Relaxed structures: amorphous SiO2/HfO2 with an oxide layer of 50% Li and 50% Mo

Each slab has the added oxide between SiO2 below and HfO2 above. Learned potentials melted, quenched and relaxed it. DFT then relaxed only its middle, for up to 12 steps.

A slab (Hf24Li4Mo4O110Si24), relaxed in r2SCAN:
166
Lattice="10.5 0 0 0 10.5 0 0 0 29" pbc="T T F"
O 1.002 2.716 5.292
O 2.278 7.878 5.313
O 2.104 0.169 5.354
O 9.487 4.816 5.409
O 1.642 5.239 5.42
O 3.65 2.209 5.557
O 10.461 9.365 5.616
Si 0.465 4.179 5.834
Si 2.14 1.703 5.906
Si 1.547 9.244 5.895
O 4.192 6.049 5.999
Si 2.596 6.413 6.018
O 9.032 7.354 6
O 7.857 9.764 5.962
O 6.905 5.936 6.057
O 5.622 3.816 6.156
O 6.033 1.217 6.328
Si 8.516 5.862 6.27
Si 9.152 8.893 6.428
Si 4.952 2.414 6.504
Si 5.515 5.344 6.671
Si 6.982 0.121 7.031
O 0.287 3.91 7.424
O 2.01 1.713 7.542
O 1.738 9.137 7.499
O 2.138 6.531 7.573
O 8.753 5.523 7.834
O 6.092 9.52 7.861
O 8.085 0.843 8.014
O 4.447 2.524 8.055
O 9.304 9.105 8.063
O 5.449 5.414 8.307
O 3.814 0.083 8.422
Si 2.284 7.912 8.396
Si 9.769 4.477 8.524
Si 3.244 1.565 8.585
O 3.886 8.082 8.644
Si 4.805 9.402 8.832
Si 8.848 10.317 9.059
O 9.02 3.297 9.312
O 0.124 5.385 9.542
O 10.019 0.57 9.918
Si 5.477 5.047 9.89
O 1.683 7.834 9.903
O 2.727 2.135 9.973
O 6.743 4.091 10.191
O 7.854 9.671 10.163
O 4.068 4.37 10.406
O 5.267 9.482 10.376
Si 8.186 3.594 10.675
O 5.822 6.312 10.819
Si 2.919 3.389 10.977
Si 0.206 5.085 11.112
Si 6.651 9.45 11.217
O 1.502 4.129 11.317
O 10.392 9.014 11.34
Si 10.44 0.125 11.443
Si 1.054 7.914 11.391
O 7.873 2.291 11.51
O 9.24 4.508 11.565
O 1.346 0.759 11.947
O 0.491 6.469 11.88
O 6.797 8.148 12.154
O 6.667 0.172 12.278
O 3.242 2.667 12.383
O 9.35 0.498 12.569
Si 7.887 1.151 12.618
O 1.972 8.396 12.633
O 4.047 6.396 12.672
Mo 5.735 6.641 12.735
Si 2.369 1.444 13.024
O 3.537 0.399 13.483
O 6.454 5.174 13.474
Li 2.773 5.591 13.73
O 7.642 1.736 14.094
Si 1.613 8.283 14.228
O 1.522 2.029 14.289
O 5.826 7.439 14.466
O 2.564 7.094 14.774
O 0.124 8.011 14.761
O 3.11 4.275 15.01
O 1.991 9.662 15.03
O 0.375 4.573 15.087
Li 9.751 6.281 15.056
O 5.7 10.209 15.125
Mo 3.909 10.378 15.26
Mo 1.659 3.484 15.518
O 8.654 9.771 15.466
O 8.233 4.091 15.58
Hf 6.486 5.524 15.648
Mo 7.312 2.612 15.659
O 5.726 3.337 15.701
O 7.96 6.823 15.697
Hf 7.129 8.668 15.698
O 3.622 1.291 16.144
Hf 10.396 9.433 16.445
O 4.77 6.095 16.597
O 3.962 9.036 16.588
Hf 2.884 7.034 16.753
O 7.685 1.715 17.102
O 1.78 3.059 17.222
O 0.174 0.702 17.284
O 1.67 5.641 17.407
O 1.472 8.352 17.465
O 6.638 8.563 17.645
O 6.81 4.997 17.7
O 9.385 8.479 17.833
Li 3.998 2.458 17.956
O 5.415 1.132 18.165
Li 10.382 6.872 18.313
Hf 4.979 9.758 18.377
Hf 5.062 5.699 18.602
O 3.726 7.272 18.692
O 3.764 4.252 18.923
Hf 10.365 1.264 19.123
O 8.815 2.84 19.167
Hf 1.875 4.694 19.211
O 8.699 0.098 19.297
Hf 7.142 1.453 19.265
O 8.816 6.457 19.327
Hf 7.977 8.39 19.263
Hf 7.926 4.677 19.434
Hf 2.056 8.529 19.429
O 3.439 9.9 19.45
O 0.888 3.064 19.789
O 6.345 3.278 19.833
O 1.167 6.583 19.827
O 6.308 6.582 19.845
O 6.364 9.918 19.84
O 0.799 10.075 19.841
O 7.502 1.35 21.467
O 2.255 1.354 21.479
O 2.258 4.851 21.486
O 7.505 4.857 21.47
O 2.255 8.347 21.479
O 7.503 8.348 21.474
O 4.975 1.342 21.667
O 10.231 1.352 21.669
O 4.981 4.845 21.676
O 10.232 4.849 21.673
O 4.979 8.343 21.674
O 10.23 8.35 21.667
Hf 0.848 3.1 21.968
Hf 6.091 3.094 21.951
Hf 0.849 6.6 21.964
Hf 6.098 6.595 21.961
Hf 0.846 10.1 21.959
Hf 6.093 10.095 21.956
Hf 3.511 1.342 23.064
Hf 8.758 1.349 23.053
Hf 3.514 4.842 23.069
Hf 8.758 4.849 23.056
Hf 3.511 8.341 23.064
Hf 8.761 8.349 23.056
O 2.219 3.094 23.442
O 7.466 3.101 23.419
O 2.219 6.601 23.441
O 7.468 6.6 23.435
O 2.219 10.099 23.43
O 7.467 10.105 23.425
O 4.663 3.089 23.486
O 9.906 3.098 23.488
O 4.662 6.591 23.491
O 9.908 6.601 23.482
O 4.662 10.091 23.489
O 9.908 10.099 23.482

A slab (Hf24Li4Mo4O110Si24), relaxed in r2SCAN:
166
Lattice="10.5 0 0 0 10.5 0 0 0 29" pbc="T T F"
O 3.56 4.599 5.162
O 1.228 3.155 5.365
O 6.222 5.467 5.417
O 5.62 2.829 5.489
O 1.014 5.761 5.515
O 0.452 0.403 5.76
Si 5.069 4.354 5.809
Si 2.032 4.522 5.814
O 8.871 6.285 5.83
O 6.392 0.08 5.873
O 6.923 8.059 5.938
O 0.21 8.219 6.02
Si 7.275 6.494 6.171
Si 0.953 1.858 6.326
Si 10.4 6.647 6.317
Si 6.131 1.59 6.441
Si 10.399 9.663 6.693
Si 7.186 9.444 6.752
O 2.431 1.623 6.936
O 8.786 9.761 6.863
O 7.603 1.926 7
O 10.278 2.245 7.38
O 4.848 4.446 7.416
O 2.263 4.556 7.426
O 5.017 1.381 7.594
O 8.531 4.134 7.756
O 7.056 6.276 7.763
Si 8.781 2.547 7.888
O 0.083 6.417 7.927
Si 3.51 1.493 8.128
O 0.661 9.747 8.138
O 6.623 9.384 8.288
Si 3.548 4.322 8.385
Si 7.683 5.137 8.694
O 3.064 0.186 8.937
O 3.448 2.837 9.032
O 3.613 5.785 9.216
Si 1.768 9.769 9.348
O 8.505 1.934 9.358
Si 10.358 5.921 9.44
O 6.591 4.325 9.547
O 8.775 5.729 9.706
O 2.405 8.277 9.654
O 0.615 4.519 9.86
O 4.924 8.289 9.906
Si 6.392 9.048 9.855
Si 3.653 7.259 10.013
O 6.71 0.079 10.484
O 0.26 7.022 10.548
O 0.99 0.021 10.576
O 7.341 7.952 10.581
Si 7.784 1.312 10.675
Si 6.479 4.133 11.156
Si 0.863 4.054 11.417
O 9.032 0.746 11.544
O 7.123 2.626 11.482
O 4.904 4.116 11.488
O 3.667 6.624 11.54
O 0.491 2.489 11.635
Si 0.155 0.87 11.704
O 2.419 4.197 11.83
O 7.095 5.453 11.851
Si 7.364 7.094 12.011
Si 3.748 5.065 12.112
Si 10.421 6.783 12.132
O 0.078 5.145 12.35
O 8.914 7.194 12.515
O 0.916 7.741 12.947
O 6.354 7.752 13.037
O 0.536 0.256 13.143
O 5.416 0.777 13.175
Li 4.627 7.255 13.429
O 3.021 9.66 13.37
Li 7.308 1.648 13.698
O 4.065 5.303 13.654
Mo 4.253 0.119 14.233
Hf 1.11 9.214 14.242
Li 7.054 8.884 14.366
O 7.94 0.15 14.538
Li 2.016 2.701 14.552
O 8.05 3.039 15.025
O 0.243 2.42 15.078
O 3.526 1.537 15.19
O 3.771 7.268 15.177
O 2.194 4.379 15.288
O 8.254 7.498 15.434
O 5.082 9.577 15.378
O 0.556 7.455 15.454
O 9.82 5.031 15.6
Mo 3.569 5.389 15.572
O 10.191 9.981 15.812
Si 8.634 0.068 15.938
Mo 9.498 3.228 15.929
O 2.261 9.586 15.982
O 4.923 4.516 16.07
Mo 9.591 6.813 16.221
O 8.935 1.427 16.887
Hf 3.691 8.287 16.903
O 7.631 9.814 16.989
Hf 3.735 1.457 17.242
O 2.97 6.228 17.321
Hf 0.857 9.765 17.57
O 5.459 7.757 17.729
O 9.99 8.079 17.655
O 5.716 1.721 17.762
O 3.187 3.211 17.841
O 8.942 5.91 17.791
O 9.878 3.407 17.865
O 4.32 10.065 17.91
O 1.866 0.982 18.06
Hf 6.293 10.158 18.343
O 2.094 8.374 18.352
O 5.658 4.801 18.926
Hf 9.108 1.716 18.963
O 9.806 10.142 19.001
Hf 2.11 6.454 19.139
O 1.176 4.59 19.339
Hf 5.848 6.714 19.32
Hf 2.077 2.703 19.418
Hf 5.885 2.933 19.399
O 7.945 3.47 19.428
Hf 9.425 4.906 19.363
Hf 9.064 8.267 19.48
O 7.149 8.751 19.477
O 7.266 1.068 19.728
O 3.985 1.925 19.925
O 0.139 6.779 19.914
O 0.319 1.85 19.983
O 7.808 6.395 19.978
O 3.904 6.617 19.971
O 2.199 2.772 21.595
O 5.701 2.775 21.592
O 9.193 2.778 21.596
O 2.215 8.021 21.588
O 5.708 8.024 21.588
O 9.2 8.026 21.595
O 2.203 0.246 21.784
O 5.707 0.249 21.783
O 9.205 0.248 21.786
O 2.207 5.494 21.788
O 5.707 5.496 21.79
O 9.207 5.5 21.798
Hf 0.454 1.362 22.077
Hf 3.955 1.363 22.073
Hf 7.455 1.367 22.075
Hf 0.459 6.609 22.078
Hf 3.958 6.612 22.074
Hf 7.455 6.615 22.08
Hf 2.205 4.025 23.18
Hf 5.703 4.026 23.18
Hf 9.202 4.026 23.184
Hf 2.209 9.274 23.173
Hf 5.708 9.277 23.172
Hf 9.206 9.278 23.178
O 3.954 2.732 23.547
O 0.464 7.98 23.544
O 3.962 7.982 23.546
O 0.449 2.73 23.55
O 7.448 2.733 23.553
O 0.459 5.172 23.61
O 3.953 5.175 23.606
O 7.454 5.176 23.61
O 7.452 7.985 23.552
O 0.457 10.421 23.603
O 3.956 10.425 23.598
O 7.458 10.427 23.6

A slab (Hf24Li4Mo4O110Si24), relaxed in r2SCAN:
166
Lattice="10.5 0 0 0 10.5 0 0 0 29" pbc="T T F"
O 8.038 7.598 5.349
O 1.297 8.131 5.435
O 9.515 9.741 5.372
O 1.598 0.231 5.599
O 1.614 5.299 5.552
O 8.597 4.931 5.735
O 2.584 2.646 5.849
O 6.602 9.758 5.828
Si 0.568 9.525 5.932
Si 8.099 9.102 5.979
O 4.185 0.449 6.31
O 0.085 3.268 6.347
Si 8.619 6.443 6.313
Si 1.216 6.733 6.276
Si 2.69 1.112 6.432
Si 1.607 3.85 6.357
O 10.165 6.702 6.715
Si 9.147 3.828 6.811
O 7.977 2.748 6.977
Si 5.559 10.349 6.968
O 2.138 6.81 7.611
O 8.351 9.051 7.591
O 0.426 9.484 7.559
O 6.371 1.012 7.715
O 7.773 6.522 7.686
O 2.039 4.202 7.875
O 2.243 1.185 8.001
O 9.152 0.88 8.177
Si 7.746 1.691 8.172
O 5.19 9.317 8.2
O 9.245 4.48 8.319
Si 9.56 9.828 8.347
Si 2.451 5.575 8.623
O 6.657 4.666 8.946
Si 8.066 5.465 8.867
O 4.051 5.562 8.869
Li 7.457 8.204 9.161
Si 3.123 1.734 9.423
O 4.17 3.058 9.355
Si 5.067 4.474 9.556
Si 4.906 9.662 9.743
O 4.189 0.587 9.773
O 7.42 1.901 9.771
O 9.603 9.195 9.791
O 1.624 5.7 9.991
O 8.495 6.476 10.051
O 6.507 9.834 10.213
O 4.086 8.485 10.374
O 2.073 1.751 10.687
Si 7.147 0.71 10.877
O 5.375 4.831 11.087
Si 9.627 9.621 11.374
O 8.566 0.315 11.504
Si 1.516 6.211 11.554
O 2.146 7.721 11.62
Si 8.876 6.666 11.671
O 0.542 10.297 11.713
O 10.374 6.081 11.882
Si 1.238 1.251 12.027
Si 3.721 8.178 12.024
O 9.053 8.259 12.036
O 6.169 1.097 12.054
O 5.117 7.245 12.168
O 0.086 2.392 12.329
Si 5.846 5.817 12.315
O 7.501 6.05 12.288
O 2.401 5.335 12.539
O 4.183 9.732 12.506
Si 5.15 0.389 13.134
O 1.93 1.047 13.473
O 4.332 1.73 13.454
O 8.329 3.792 13.568
O 5.289 5.069 13.627
O 3.337 7.725 13.766
Mo 9.549 2.643 13.886
O 8.678 1.146 14.159
Li 6.461 3.711 14.242
O 2.492 3.435 14.328
Si 3.005 1.928 14.369
Hf 3.291 5.219 14.363
Li 5.228 8.282 14.392
O 5.96 10.196 14.357
O 6.977 7.5 14.501
O 1.171 9.091 14.827
O 1.726 6.245 15.331
O 6.349 2.301 15.425
Mo 2.39 8.083 15.363
O 10.233 2.993 15.462
O 9.439 6.471 15.46
O 8.706 9.274 15.5
Hf 7.316 0.624 15.669
O 4.313 6.637 15.787
Mo 8.084 7.652 15.797
O 3.457 1.531 15.862
O 4.216 4.309 16.133
O 3.694 9.155 16.094
O 6.745 6.318 16.777
Hf 4.894 2.52 16.926
O 8.573 1.323 17.102
Hf 0.142 6.046 17.084
Mo 5.084 5.786 17.191
O 1.542 7.763 17.237
O 6.942 8.697 17.154
O 5.997 0.715 17.395
O 1.184 4.256 17.388
O 0.792 0.949 17.571
O 6.113 4.101 17.583
Hf 10.189 2.654 17.686
Hf 5.059 9.372 17.694
O 9.197 4.634 17.788
O 9.245 7.386 17.822
Li 10.339 9.706 18.007
O 4.435 7.503 18.199
O 3.466 2.427 18.484
O 4.024 5.192 18.631
O 3.523 9.858 18.815
Hf 2.162 0.874 18.959
Hf 7.635 0.919 18.976
Hf 2.374 4.216 18.991
Hf 7.572 4.24 18.991
Hf 2.462 7.953 19.017
Hf 7.783 8.079 19.017
O 8.813 9.774 19.139
O 8.903 2.535 19.245
O 1.355 6.134 19.344
O 6.391 2.532 19.509
O 1.063 2.636 19.492
O 6.829 6.121 19.45
O 1.173 9.488 19.479
O 6.254 9.546 19.464
O 2.33 0.838 21.117
O 7.581 0.837 21.121
O 2.328 4.338 21.119
O 7.58 4.337 21.123
O 2.331 7.838 21.116
O 7.582 7.836 21.121
O 5.053 0.838 21.313
O 10.302 0.837 21.309
O 5.05 4.335 21.313
O 10.3 4.338 21.314
O 5.054 7.836 21.312
O 10.302 7.838 21.313
Hf 0.916 2.589 21.6
Hf 6.168 2.588 21.605
Hf 0.916 6.089 21.6
Hf 6.167 6.085 21.604
Hf 0.918 9.588 21.598
Hf 6.168 9.587 21.603
Hf 3.58 0.836 22.703
Hf 8.833 0.836 22.704
Hf 3.579 4.335 22.704
Hf 8.83 4.337 22.707
Hf 3.581 7.836 22.7
Hf 8.831 7.837 22.706
O 2.285 2.589 23.075
O 4.727 2.586 23.13
O 7.537 2.589 23.08
O 9.979 2.585 23.127
O 2.284 6.092 23.074
O 4.725 6.085 23.125
O 7.535 6.088 23.079
O 9.978 6.088 23.128
O 2.286 9.59 23.073
O 4.727 9.585 23.126
O 7.536 9.59 23.078
O 9.979 9.587 23.126

A slab (Hf24Li4Mo4O110Si24), relaxed in r2SCAN:
166
Lattice="10.5 0 0 0 10.5 0 0 0 29" pbc="T T F"
O 6.117 7.909 5.243
O 3.55 8.438 5.181
O 8.722 7.001 5.414
O 0.806 8.001 5.375
O 2.307 5.9 5.622
O 5.354 0.035 5.84
Si 2.321 7.546 5.803
O 6.654 5.325 5.883
Si 4.986 8.916 5.868
Si 7.18 6.887 5.973
O 6.625 2.439 6.245
Si 10.06 7.42 6.28
O 7.717 10.283 6.709
Si 6.469 0.862 6.765
O 0.992 3.598 6.816
Si 6.401 3.985 6.826
Si 1.484 5.181 6.871
O 0.138 6.085 7.04
O 9.618 8.591 7.331
O 4.889 4.062 7.396
O 2.421 7.739 7.418
O 7.299 7.582 7.459
O 4.834 8.659 7.474
Si 8.091 9.01 7.696
O 7.447 4.266 8.025
O 2.571 5.163 8.097
Si 1.266 2.675 8.151
O 0.709 1.144 8.264
O 2.889 2.609 8.342
Si 3.432 8.661 8.268
O 2.777 10.134 8.261
O 6.251 1.048 8.39
Si 3.678 4.028 8.462
Li 10.245 10.112 8.659
O 8.075 9.788 9.152
O 0.544 3.67 9.257
Si 7.66 4.798 9.528
Si 2.06 0.333 9.606
O 3.827 7.778 9.598
Si 6.828 0.272 9.71
O 8.311 6.271 9.731
O 3.981 4.001 10.027
O 1.018 9.605 10.006
O 8.615 3.722 10.258
O 6.28 4.985 10.289
O 5.806 9.701 10.322
O 1.672 1.592 10.583
Si 10.183 3.961 10.571
O 3.302 10.372 10.619
O 9.977 7.951 10.696
O 7.03 1.409 10.859
Si 5.015 4.522 11.125
O 10.299 5.504 11.121
Si 9.129 6.66 11.088
Si 3.686 7.339 11.153
Si 0.897 8.501 11.185
O 2.042 7.309 11.298
Si 4.601 9.956 11.394
O 4.295 5.904 11.667
O 0.211 3.219 11.854
Si 1.046 1.853 12.059
O 5.494 3.309 12.112
Li 1.382 5.697 12.096
O 4.339 8.499 12.085
Si 6.173 1.793 12.233
O 10.346 0.795 12.324
O 5.031 0.645 12.384
O 8.363 6.816 12.487
O 0.858 8.993 12.716
O 8.749 9.321 12.842
Si 10.169 9.996 13.242
O 2.076 2.022 13.26
O 7.078 1.625 13.549
O 1.939 4.726 13.46
Mo 7.898 8.051 14.032
O 6.507 7.055 14.256
O 0 2.872 14.635
Mo 1.808 3.496 14.645
Li 5.294 5.635 14.733
O 7.083 9.609 14.727
O 3.529 6.541 14.818
O 10.308 10.256 14.818
Si 6.929 0.76 14.961
O 3.589 3.268 15.136
O 9.084 7.68 15.279
O 5.435 0.977 15.526
O 8.134 1.274 15.897
Hf 10.144 1.446 15.904
O 1.383 4.566 16.067
O 1.763 1.605 16.163
O 1.739 8.349 16.236
Mo 3.227 7.356 16.286
Hf 3.948 1.829 16.488
O 5.906 5.094 16.492
O 4.762 8.064 16.799
Hf 10.246 8.391 17.047
O 8.405 9.136 17.532
O 0.058 10.434 17.582
O 2.86 6.192 17.662
O 10.378 6.41 17.666
O 3.268 0.313 17.819
O 5.164 2.828 17.784
O 10.456 2.843 17.771
O 7.744 3.385 17.858
Mo 6.54 4.695 18.04
O 2.588 3.075 18.067
Hf 1.186 4.695 18.077
O 7.473 6.385 18.061
Hf 6.594 8.433 18.144
Hf 1.441 1.308 18.333
O 5.904 10.207 18.29
Li 6.426 1.467 18.591
O 10.236 8.338 19.174
O 5.138 4.943 19.258
Hf 9.132 6.478 19.413
Hf 9.192 10.106 19.427
Hf 9.123 2.969 19.459
Hf 4.011 3.051 19.525
O 5.134 8.062 19.499
Hf 4.243 10.196 19.503
O 10.288 4.743 19.574
Hf 3.662 6.728 19.576
O 7.901 1.294 19.799
O 10.404 1.261 19.762
O 7.792 4.767 19.935
O 2.531 4.902 19.882
O 2.618 8.342 19.902
O 7.783 8.367 19.902
O 2.588 1.342 19.998
O 5.083 1.432 19.982
O 3.718 3.083 21.581
O 8.967 3.081 21.579
O 3.719 6.572 21.579
O 8.968 6.578 21.578
O 3.722 10.073 21.575
O 8.974 10.075 21.578
O 1.188 3.076 21.77
O 6.439 3.078 21.773
O 1.19 6.575 21.77
O 6.44 6.576 21.775
O 1.194 10.076 21.777
O 6.445 10.074 21.767
Hf 2.305 1.327 22.059
Hf 7.557 1.328 22.055
Hf 2.309 4.827 22.061
Hf 7.558 4.827 22.061
Hf 2.309 8.325 22.057
Hf 7.56 8.325 22.061
Hf 4.971 3.076 23.166
Hf 10.22 3.076 23.164
Hf 4.971 6.574 23.167
Hf 10.222 6.575 23.164
Hf 4.973 10.073 23.159
Hf 10.221 10.075 23.166
O 3.674 1.328 23.53
O 8.922 1.33 23.532
O 3.675 4.833 23.54
O 8.926 4.833 23.537
O 3.678 8.326 23.529
O 8.928 8.328 23.536
O 0.865 1.327 23.588
O 6.115 1.323 23.58
O 0.869 4.824 23.587
O 6.119 4.823 23.591
O 0.87 8.323 23.587
O 6.12 8.328 23.587

A slab (Hf24Li4Mo4O110Si24), relaxed in r2SCAN:
166
Lattice="10.5 0 0 0 10.5 0 0 0 29" pbc="T T F"
O 10.174 3.996 5.212
O 0.719 6.55 5.279
O 10.313 9.225 5.372
O 7.575 3.194 5.513
O 9.475 1.37 5.603
O 2.319 4.42 5.59
O 6.128 1.006 5.689
Si 0.816 5 5.844
Si 9.132 2.937 5.92
O 4.923 3.544 5.864
Si 0.765 8.012 5.983
O 2.261 8.677 6.043
O 4.152 6.164 6.132
Si 6.217 2.586 6.191
Si 10.264 0.127 6.256
O 5.412 8.695 6.266
O 3.888 0.28 6.443
Si 3.755 4.588 6.363
O 1.303 0.606 6.472
Si 5.433 10.312 6.584
Si 2.505 10.096 6.845
Si 4.936 7.294 7.009
O 0.504 5.069 7.442
O 9.269 3.171 7.524
O 6.242 6.45 7.456
O 0.287 7.834 7.527
O 9.679 10.195 7.719
O 6.409 2.52 7.816
O 3.454 4.271 7.927
O 8.171 8.088 7.877
O 6.099 10.469 8.067
Si 9.75 4.507 8.309
O 4.032 7.667 8.313
Si 9.619 8.668 8.277
O 8.523 5.543 8.435
Si 7.463 6.754 8.449
O 2.544 9.824 8.437
Si 6.594 1.3 8.877
Si 3.375 8.747 9.379
O 8.115 1.221 9.458
Si 3.305 4.258 9.554
O 10.229 4.186 9.789
O 2.165 3.12 9.919
O 6.907 6.912 9.911
O 9.459 8.527 9.923
O 5.635 1.366 10.153
O 4.772 3.977 10.234
O 2.848 5.641 10.261
O 4.292 9.71 10.333
O 6.854 9.483 10.424
O 10.399 1.736 10.646
Si 0.687 3.172 10.597
O 2.612 7.95 10.557
Si 8.882 1.248 10.898
Si 5.597 10.414 10.896
Si 8.279 8.965 10.995
Si 6.478 6.819 11.441
Si 3.381 6.593 11.545
O 4.939 7.309 11.55
O 8.969 10.276 11.653
Si 5.171 4.317 11.789
O 7.956 2.112 11.913
O 6.523 5.275 11.912
Li 1.943 8.845 12.003
O 0.711 3.695 12.102
O 7.738 7.786 12.091
O 5.888 0.347 12.437
O 3.939 5.156 12.427
O 5.512 2.955 12.555
Si 6.613 1.797 12.8
O 2.566 7.247 12.895
O 1.367 10.131 13.196
Hf 0.449 3.577 13.998
Li 8.459 7.905 14.126
O 7.02 1.8 14.349
O 8.909 4.301 14.268
O 1.614 5.154 14.334
O 10.264 1.622 14.392
O 2.338 2.812 14.425
Si 2.81 7.33 14.528
O 9.574 9.361 14.583
Mo 0.391 10.469 14.563
O 3.684 8.708 14.777
O 3.731 6.117 15.111
O 4.845 3.744 15.231
Mo 3.102 4.305 15.163
O 1.488 7.558 15.488
O 8.432 6.561 15.571
O 4.563 0.945 15.684
Hf 5.953 2.228 15.927
Mo 8.759 4.913 15.926
O 10.491 4.098 16.075
O 1.505 10.434 16.086
Hf 3.509 9.945 16.248
O 7.278 4.023 16.657
O 2.489 4.067 16.804
O 7.113 0.767 17.068
Hf 1.186 7.781 17.461
O 3.058 8.464 17.603
O 9.982 8.787 17.582
Li 1.05 0.916 17.818
O 9.582 5.462 17.781
O 5.201 2.61 17.984
O 4.541 5.709 18.029
O 5.035 9.692 17.954
O 10.343 2.388 18.107
Hf 0.772 4.175 18.055
Hf 6.084 4.505 18.419
Li 5.498 7.397 18.383
O 2.809 0.791 18.537
O 1.627 6.121 18.538
Mo 6.557 0.109 18.599
O 7.02 6.302 18.81
O 7.65 9.291 18.979
O 1.383 9.008 19.319
Hf 3.805 2.274 19.436
O 2.394 3.737 19.357
O 7.687 3.918 19.515
Hf 9.794 9.221 19.461
Hf 3.38 9.401 19.463
Hf 9.064 2.385 19.642
Hf 3.359 5.68 19.562
Hf 8.712 5.744 19.603
O 7.279 1.344 19.665
O 4.283 7.576 19.986
O 4.868 0.481 20.068
O 10.035 0.615 20.1
O 4.849 4.147 20.088
O 10.165 4.138 20.054
O 9.855 7.369 20.124
O 3.567 2.311 21.73
O 8.818 2.313 21.735
O 3.559 5.797 21.733
O 8.809 5.798 21.735
O 3.566 9.301 21.732
O 8.818 9.301 21.733
O 0.842 2.303 21.925
O 6.093 2.307 21.928
O 0.836 5.8 21.93
O 6.085 5.806 21.934
O 0.842 9.298 21.922
O 6.088 9.302 21.929
Hf 4.977 0.556 22.217
Hf 10.228 0.55 22.215
Hf 10.218 4.05 22.221
Hf 4.972 4.054 22.22
Hf 10.223 7.549 22.218
Hf 4.972 7.553 22.221
Hf 2.309 2.302 23.313
Hf 7.56 2.306 23.318
Hf 2.304 5.798 23.317
Hf 7.555 5.803 23.321
Hf 2.308 9.298 23.313
Hf 7.558 9.303 23.315
O 1.161 0.548 23.74
O 3.6 0.554 23.681
O 6.412 0.554 23.743
O 8.851 0.555 23.682
O 1.154 4.05 23.747
O 3.596 4.052 23.691
O 6.404 4.054 23.749
O 8.845 4.054 23.696
O 1.157 7.551 23.745
O 3.596 7.551 23.688
O 8.848 7.551 23.686
O 6.407 7.557 23.75
